Relaxed structures: I-42d AgAlSe2(101) on R3m InSe(0001)

3 cells of AgAlSe2(101) on 8 of InSe(0001), with [11-1] along [10-10]; the film is strained by +3.3% and −2.5% in the plane and +0.0% along its normal. The learned potential PET-MAD placed the film on the substrate, for up to three pairs of terminations. DFT then relaxed up to 6 Å on each side of the interface, with the rest of the substrate held and the rest of the film rigid, and the same atoms of each slab alone.

The interface (24 Ag, 24 Al, 48 In and 96 Se atoms), relaxed in r2SCAN+rVV10:
192
Lattice="0 6.9663 0 -16.088 0 0 0 0 57.6" pbc="T T F"
Se -16.083 0.006 6.517
Se -12.061 0.006 6.517
Se -8.039 0.006 6.517
Se -4.017 0.006 6.517
Se -14.072 3.489 6.517
Se -10.05 3.489 6.517
Se -6.028 3.489 6.517
Se -2.006 3.489 6.517
In -16.083 2.328 7.79
In -12.061 2.328 7.79
In -8.039 2.328 7.79
In -4.017 2.328 7.79
In -14.072 5.812 7.79
In -10.05 5.812 7.79
In -6.028 5.812 7.79
In -2.006 5.812 7.79
In -12.066 2.322 10.585
In -8.044 2.322 10.585
In -4.022 2.322 10.585
In 0 2.322 10.585
In -14.077 5.805 10.585
In -10.055 5.805 10.585
In -6.033 5.805 10.585
In -2.011 5.805 10.585
Se -12.066 0 11.856
Se -8.044 0 11.856
Se -4.022 0 11.856
Se 0 0 11.856
Se -14.077 3.483 11.856
Se -10.055 3.483 11.856
Se -6.033 3.483 11.856
Se -2.011 3.483 11.856
Se -12.066 2.322 14.96
Se -8.044 2.322 14.96
Se -4.022 2.322 14.96
Se 0 2.322 14.96
Se -14.077 5.805 14.96
Se -10.055 5.805 14.96
Se -6.033 5.805 14.96
Se -2.011 5.805 14.96
In -14.077 1.161 16.23
In -10.055 1.161 16.23
In -6.033 1.161 16.23
In -2.011 1.161 16.23
In -12.066 4.644 16.23
In -8.044 4.644 16.23
In -4.022 4.644 16.23
In 0 4.644 16.23
In -14.077 1.161 19.018
In -10.055 1.161 19.018
In -6.033 1.161 19.018
In -2.011 1.161 19.018
In -12.066 4.644 19.018
In -8.044 4.644 19.018
In -4.022 4.644 19.018
In 0 4.644 19.018
Se -12.066 2.322 20.289
Se -8.044 2.322 20.289
Se -4.022 2.322 20.289
Se 0 2.322 20.289
Se -14.077 5.805 20.289
Se -10.055 5.805 20.289
Se -6.033 5.805 20.289
Se -2.011 5.805 20.289
Se -14.077 1.161 23.393
Se -10.055 1.161 23.393
Se -6.033 1.161 23.393
Se -2.011 1.161 23.393
Se -12.066 4.644 23.393
Se -8.044 4.644 23.393
Se -4.022 4.644 23.393
Se 0 4.644 23.393
In -6.022 3.478 24.637
In 0 6.965 24.638
In -8.048 0.005 24.654
In -4.024 0 24.687
In -14.079 3.486 24.681
In -10.062 3.483 24.668
In -2.014 3.486 24.652
In -12.06 6.963 24.654
In -8.071 0.002 27.433
In -5.973 3.473 27.399
In -2.018 3.5 27.431
In -16.077 6.96 27.4
In -12.035 6.959 27.439
In -14.096 3.47 27.496
In -10.049 3.451 27.465
In -4.004 6.955 27.505
Se -7.984 4.614 28.62
Se -14.062 1.106 28.686
Se -6.07 1.165 28.712
Se -1.954 1.183 28.691
Se -0.031 4.669 28.724
Se -10.055 1.149 28.769
Se -12.063 4.648 28.76
Se -4.014 4.623 28.761
Se -9.28 5.326 31.546
Ag -11.787 5.54 31.508
Se -3.793 0.551 31.553
Se -14.494 2.944 31.552
Ag -6.219 1.129 31.733
Ag -0.796 3.516 31.866
Ag -15.606 0.999 32.802
Ag -10.262 3.329 32.8
Ag -4.943 5.638 32.831
Se -8.221 1.567 33.191
Se -2.875 3.864 33.203
Se -13.578 6.196 33.197
Al -3.349 1.512 33.635
Al -8.772 6.204 33.639
Al -14.071 3.87 33.661
Se -1.384 0.308 34.412
Se -12.114 2.647 34.427
Se -6.81 4.971 34.415
Al -12.401 0.331 34.981
Al -7.036 2.647 34.981
Al -1.673 4.958 34.984
Se -4.939 1.587 35.446
Se -15.668 3.895 35.459
Se -10.319 6.239 35.467
Ag -16.038 1.433 36.332
Ag -10.667 3.773 36.339
Ag -5.318 6.084 36.312
Se -13.764 0.276 36.955
Se -8.402 2.598 36.955
Se -3.039 4.92 36.955
Ag -9.051 0.121 37.627
Ag -3.689 2.443 37.627
Ag -14.414 4.766 37.627
Se -1.517 1.167 38.452
Se -12.242 3.489 38.452
Se -6.88 5.811 38.452
Al -12.793 1.21 38.931
Al -7.43 3.532 38.931
Al -2.068 5.854 38.931
Se -5.476 2.275 39.575
Se -0.114 4.597 39.575
Se -10.839 6.919 39.575
Al -0.415 2.312 40.234
Al -11.14 4.634 40.234
Al -5.778 6.956 40.234
Se -14.414 1.205 40.689
Se -9.051 3.528 40.689
Se -3.689 5.85 40.689
Ag -9.459 1.057 41.556
Ag -4.096 3.379 41.556
Ag -14.821 5.701 41.556
Se -1.795 2.227 42.191
Se -12.521 4.549 42.191
Se -7.158 6.871 42.191
Ag -13.17 2.073 42.864
Ag -7.808 4.395 42.864
Ag -2.445 6.717 42.864
Se -10.999 0.796 43.689
Se -5.636 3.118 43.689
Se -0.273 5.44 43.689
Al -6.186 0.839 44.167
Al -0.824 3.161 44.167
Al -11.549 5.484 44.167
Se -14.958 1.904 44.812
Se -9.595 4.226 44.812
Se -4.233 6.548 44.812
Al -9.896 1.941 45.471
Al -4.534 4.263 45.471
Al -15.259 6.585 45.471
Se -7.808 0.835 45.926
Se -2.445 3.157 45.926
Se -13.17 5.479 45.926
Ag -2.814 0.684 46.805
Ag -13.54 3.006 46.805
Ag -8.177 5.328 46.805
Se -11.261 1.845 47.428
Se -5.898 4.167 47.428
Se -0.536 6.489 47.428
Ag -6.849 1.771 48.21
Ag -1.486 4.093 48.21
Ag -12.211 6.415 48.21
Se -4.551 0.538 48.784
Se -15.276 2.86 48.784
Se -9.914 5.182 48.784
Al -15.722 0.533 49.429
Al -10.36 2.855 49.429
Al -4.997 5.178 49.429
Al -2.925 1.762 49.954
Al -13.65 4.084 49.954
Al -8.288 6.406 49.954
Se -8.411 1.752 50.311
Se -3.048 4.074 50.311
Se -13.774 6.396 50.311
Se -1.297 0.591 51.088
Se -12.023 2.913 51.088
Se -6.66 5.235 51.088

The strained slab of I-42d AgAlSe2(101) alone (24 Ag, 24 Al and 48 Se atoms), relaxed in r2SCAN+rVV10:
96
Lattice="0 6.9663 0 -16.088 0 0 0 0 33.6" pbc="T T F"
Se -3.814 0.638 6.986
Se -14.54 2.961 6.985
Se -9.177 5.282 6.985
Ag -6.139 1.214 7.547
Ag -0.776 3.536 7.547
Ag -11.502 5.858 7.547
Ag -15.598 1.04 8.337
Ag -10.235 3.362 8.339
Ag -4.873 5.684 8.339
Se -8.257 1.551 8.783
Se -2.895 3.873 8.783
Se -13.62 6.195 8.783
Al -3.356 1.501 9.12
Al -14.081 3.823 9.12
Al -8.719 6.145 9.119
Se -1.392 0.302 9.922
Se -12.118 2.624 9.923
Se -6.755 4.947 9.923
Al -12.381 0.312 10.535
Al -7.018 2.634 10.535
Al -1.656 4.956 10.535
Se -4.917 1.569 10.978
Se -15.642 3.891 10.978
Se -10.279 6.213 10.977
Ag -16.053 1.435 11.852
Ag -10.69 3.758 11.852
Ag -5.327 6.08 11.852
Se -13.765 0.283 12.489
Se -8.402 2.605 12.489
Se -3.04 4.928 12.489
Ag -9.052 0.129 13.162
Ag -3.689 2.451 13.162
Ag -14.415 4.773 13.162
Se -1.518 1.174 13.987
Se -12.243 3.496 13.987
Se -6.88 5.819 13.987
Al -12.794 1.218 14.465
Al -7.431 3.54 14.465
Al -2.068 5.862 14.465
Se -5.477 2.283 15.109
Se -0.114 4.605 15.109
Se -10.84 6.927 15.109
Al -0.415 2.319 15.769
Al -11.141 4.641 15.769
Al -5.778 6.964 15.769
Se -14.415 1.213 16.224
Se -9.052 3.535 16.224
Se -3.689 5.857 16.224
Ag -9.459 1.065 17.091
Ag -4.096 3.387 17.091
Ag -14.822 5.709 17.091
Se -1.796 2.235 17.726
Se -12.521 4.557 17.726
Se -7.159 6.879 17.726
Ag -13.171 2.08 18.399
Ag -7.808 4.402 18.399
Ag -2.446 6.725 18.399
Se -10.999 0.803 19.224
Se -5.637 3.126 19.224
Se -0.274 5.448 19.224
Al -6.187 0.847 19.702
Al -0.825 3.169 19.702
Al -11.55 5.491 19.702
Se -14.959 1.912 20.346
Se -9.596 4.234 20.346
Se -4.233 6.556 20.346
Al -9.897 1.949 21.006
Al -4.534 4.271 21.006
Al -15.26 6.593 21.006
Se -7.808 0.843 21.461
Se -2.445 3.165 21.461
Se -13.171 5.487 21.461
Ag -2.815 0.692 22.34
Ag -13.54 3.014 22.34
Ag -8.178 5.336 22.34
Se -11.262 1.853 22.963
Se -5.899 4.175 22.963
Se -0.536 6.497 22.963
Ag -6.849 1.779 23.745
Ag -1.486 4.101 23.745
Ag -12.212 6.423 23.745
Se -4.552 0.546 24.318
Se -15.277 2.868 24.318
Se -9.914 5.19 24.318
Al -15.723 0.541 24.963
Al -10.36 2.863 24.963
Al -4.997 5.185 24.963
Al -2.925 1.77 25.488
Al -13.651 4.092 25.488
Al -8.288 6.414 25.488
Se -8.412 1.76 25.846
Se -3.049 4.082 25.846
Se -13.774 6.404 25.846
Se -1.298 0.599 26.622
Se -12.023 2.921 26.622
Se -6.661 5.243 26.622

The interface (24 Ag, 24 Al, 48 In and 96 Se atoms), relaxed in r2SCAN+rVV10:
192
Lattice="0 6.9663 0 -16.088 0 0 0 0 60.48" pbc="T T F"
Se -16.083 0.006 7.86
Se -12.061 0.006 7.86
Se -8.039 0.006 7.86
Se -4.017 0.006 7.86
Se -14.072 3.489 7.86
Se -10.05 3.489 7.86
Se -6.028 3.489 7.86
Se -2.006 3.489 7.86
In -16.083 2.328 9.133
In -12.061 2.328 9.133
In -8.039 2.328 9.133
In -4.017 2.328 9.133
In -14.072 5.812 9.133
In -10.05 5.812 9.133
In -6.028 5.812 9.133
In -2.006 5.812 9.133
In -12.066 2.322 11.929
In -8.044 2.322 11.929
In -4.022 2.322 11.929
In 0 2.322 11.929
In -14.077 5.805 11.929
In -10.055 5.805 11.929
In -6.033 5.805 11.929
In -2.011 5.805 11.929
Se -12.066 0 13.199
Se -8.044 0 13.199
Se -4.022 0 13.199
Se 0 0 13.199
Se -14.077 3.483 13.199
Se -10.055 3.483 13.199
Se -6.033 3.483 13.199
Se -2.011 3.483 13.199
Se -12.066 2.322 16.303
Se -8.044 2.322 16.303
Se -4.022 2.322 16.303
Se 0 2.322 16.303
Se -14.077 5.805 16.303
Se -10.055 5.805 16.303
Se -6.033 5.805 16.303
Se -2.011 5.805 16.303
In -14.077 1.161 17.573
In -10.055 1.161 17.573
In -6.033 1.161 17.573
In -2.011 1.161 17.573
In -12.066 4.644 17.573
In -8.044 4.644 17.573
In -4.022 4.644 17.573
In 0 4.644 17.573
In -14.077 1.161 20.361
In -10.055 1.161 20.361
In -6.033 1.161 20.361
In -2.011 1.161 20.361
In -12.066 4.644 20.361
In -8.044 4.644 20.361
In -4.022 4.644 20.361
In 0 4.644 20.361
Se -12.066 2.322 21.632
Se -8.044 2.322 21.632
Se -4.022 2.322 21.632
Se 0 2.322 21.632
Se -14.077 5.805 21.632
Se -10.055 5.805 21.632
Se -6.033 5.805 21.632
Se -2.011 5.805 21.632
Se -14.077 1.161 24.736
Se -10.055 1.161 24.736
Se -6.033 1.161 24.736
Se -2.011 1.161 24.736
Se -12.066 4.644 24.736
Se -8.044 4.644 24.736
Se -4.022 4.644 24.736
Se 0 4.644 24.736
In -12.063 0.001 26.007
In -4.019 0 25.996
In -0.004 0.002 25.995
In -14.073 3.482 25.99
In -10.056 3.482 26.011
In -6.033 3.489 25.991
In -2.012 3.482 26.015
In -8.044 6.964 26.01
In -12.051 0.001 28.798
In -4 0.014 28.776
In -0.003 0 28.772
In -14.051 3.474 28.762
In -10.042 3.468 28.808
In -6.025 3.515 28.763
In -2.003 3.49 28.815
In -8.033 6.965 28.802
Se -14.087 1.151 30.032
Se -6.007 1.2 30.013
Se -16.04 4.645 30.029
Se -10.036 1.149 30.088
Se -2.001 1.157 30.083
Se -12.064 4.643 30.061
Se -8.034 4.634 30.07
Se -4.027 4.667 30.058
Se -12.4 2.128 32.993
Se -7.168 6.705 33.043
Se -1.821 4.378 33.052
Se -0.195 0.984 33.78
Se -5.564 3.314 33.759
Se -10.902 5.686 33.775
Al -7.306 1.771 34.104
Al -12.644 4.136 34.071
Al -1.954 6.418 34.095
Al -11.309 0.903 34.669
Al -0.6 3.181 34.658
Al -5.972 5.501 34.658
Se -14.664 4.475 35.209
Se -3.963 6.811 35.229
Se -9.296 2.181 35.26
Ag -15.068 0.073 35.92
Ag -4.353 2.421 35.91
Ag -9.721 4.754 35.912
Se -12.667 0.923 36.657
Se -1.938 3.237 36.659
Se -7.303 5.553 36.661
Ag -13.363 3.42 37.243
Ag -2.638 5.738 37.235
Ag -7.989 1.078 37.253
Se -5.806 2.31 38.137
Se -11.169 4.632 38.137
Se -0.444 6.954 38.137
Al -0.994 2.266 38.615
Al -6.357 4.588 38.615
Al -11.72 6.911 38.615
Se -9.766 1.202 39.259
Se -15.129 3.524 39.259
Se -4.403 5.846 39.259
Al -4.704 1.165 39.919
Al -10.067 3.487 39.919
Al -15.43 5.809 39.919
Se -2.615 2.271 40.374
Se -7.978 4.593 40.374
Se -13.341 6.915 40.374
Ag -8.385 0.097 41.241
Ag -13.748 2.419 41.241
Ag -3.023 4.742 41.241
Se -6.085 1.25 41.876
Se -11.447 3.572 41.876
Se -0.722 5.894 41.876
Ag -1.372 1.404 42.549
Ag -6.734 3.726 42.549
Ag -12.097 6.048 42.549
Se -9.925 0.359 43.374
Se -15.288 2.681 43.374
Se -4.563 5.003 43.374
Al -5.113 0.315 43.852
Al -10.476 2.637 43.852
Al -15.839 4.959 43.852
Se -3.159 1.572 44.496
Se -8.522 3.894 44.496
Se -13.885 6.217 44.496
Al -14.186 1.536 45.156
Al -3.461 3.858 45.156
Al -8.823 6.18 45.156
Se -6.734 0.32 45.611
Se -12.097 2.642 45.611
Se -1.372 4.964 45.611
Ag -1.779 0.468 46.477
Ag -7.141 2.79 46.477
Ag -12.504 5.112 46.477
Se -15.566 1.62 47.113
Se -4.841 3.942 47.113
Se -10.204 6.264 47.113
Ag -10.853 1.774 47.785
Ag -0.128 4.097 47.785
Ag -5.491 6.419 47.785
Se -3.328 0.688 48.609
Se -8.691 3.01 48.609
Se -14.054 5.333 48.609
Al -14.634 0.633 49.08
Al -3.909 2.955 49.08
Al -9.271 5.277 49.08
Se -12.678 1.913 49.696
Se -1.953 4.235 49.696
Se -7.316 6.557 49.696
Al -7.688 1.855 50.487
Al -13.05 4.177 50.487
Al -2.325 6.499 50.487
Se -0.243 0.811 50.782
Se -5.606 3.134 50.782
Se -10.969 5.456 50.782
Ag -10.767 1.153 51.278
Ag -0.042 3.475 51.278
Ag -5.404 5.797 51.278
Ag -4.368 1.414 52.053
Ag -9.73 3.736 52.053
Ag -15.093 6.058 52.053
Se -8.627 1.622 52.633
Se -13.989 3.944 52.633
Se -3.264 6.266 52.633

The strained slab of I-42d AgAlSe2(101) alone (24 Ag, 24 Al and 48 Se atoms), relaxed in r2SCAN+rVV10:
96
Lattice="0 6.9663 0 -16.088 0 0 0 0 33.6" pbc="T T F"
Se -12.405 2.099 6.961
Se -1.681 4.421 6.962
Se -7.045 6.742 6.961
Se -0.163 0.989 7.812
Se -5.526 3.312 7.812
Se -10.887 5.634 7.812
Al -7.267 1.762 8.095
Al -12.628 4.085 8.096
Al -1.904 6.407 8.097
Al -11.309 0.878 8.639
Al -0.583 3.2 8.639
Al -5.946 5.522 8.639
Se -9.268 2.128 9.253
Se -14.63 4.45 9.253
Se -3.905 6.772 9.253
Ag -15.043 0.032 9.949
Ag -4.318 2.355 9.949
Ag -9.68 4.677 9.949
Se -12.65 0.927 10.65
Se -1.925 3.249 10.651
Se -7.288 5.572 10.651
Ag -7.96 1.077 11.287
Ag -13.322 3.399 11.288
Ag -2.597 5.721 11.288
Se -0.433 0.017 12.143
Se -5.796 2.339 12.143
Se -11.158 4.661 12.143
Al -0.984 2.295 12.621
Al -6.346 4.617 12.621
Al -11.709 6.939 12.621
Se -9.755 1.23 13.265
Se -15.118 3.553 13.265
Se -4.392 5.875 13.265
Al -4.694 1.194 13.925
Al -10.056 3.516 13.925
Al -15.419 5.838 13.925
Se -2.605 2.3 14.38
Se -7.967 4.622 14.38
Se -13.33 6.944 14.38
Ag -8.374 0.126 15.247
Ag -13.737 2.448 15.247
Ag -3.012 4.77 15.247
Se -6.074 1.278 15.882
Se -11.437 3.6 15.882
Se -0.711 5.923 15.882
Ag -1.361 1.433 16.555
Ag -6.723 3.755 16.555
Ag -12.086 6.077 16.555
Se -9.915 0.388 17.38
Se -15.277 2.71 17.38
Se -4.552 5.032 17.38
Al -5.103 0.344 17.858
Al -10.465 2.666 17.858
Al -15.828 4.988 17.858
Se -3.149 1.601 18.502
Se -8.511 3.923 18.502
Se -13.874 6.245 18.502
Al -14.175 1.565 19.162
Al -3.45 3.887 19.162
Al -8.812 6.209 19.162
Se -6.723 0.349 19.617
Se -12.086 2.671 19.617
Se -1.361 4.993 19.617
Ag -1.768 0.497 20.483
Ag -7.131 2.819 20.483
Ag -12.493 5.141 20.483
Se -15.555 1.649 21.119
Se -4.83 3.971 21.119
Se -10.193 6.293 21.119
Ag -10.842 1.803 21.791
Ag -0.117 4.125 21.791
Ag -5.48 6.448 21.791
Se -3.317 0.717 22.615
Se -8.68 3.039 22.615
Se -14.043 5.362 22.615
Al -14.623 0.661 23.086
Al -3.898 2.984 23.086
Al -9.261 5.306 23.086
Se -12.668 1.941 23.702
Se -1.942 4.264 23.702
Se -7.305 6.586 23.702
Al -7.677 1.883 24.493
Al -13.04 4.206 24.493
Al -2.314 6.528 24.493
Se -0.233 0.84 24.788
Se -5.595 3.163 24.788
Se -10.958 5.485 24.788
Ag -10.756 1.182 25.284
Ag -0.031 3.504 25.284
Ag -5.394 5.826 25.284
Ag -4.357 1.443 26.059
Ag -9.72 3.765 26.059
Ag -15.082 6.087 26.059
Se -8.616 1.651 26.639
Se -13.979 3.973 26.639
Se -3.253 6.295 26.639
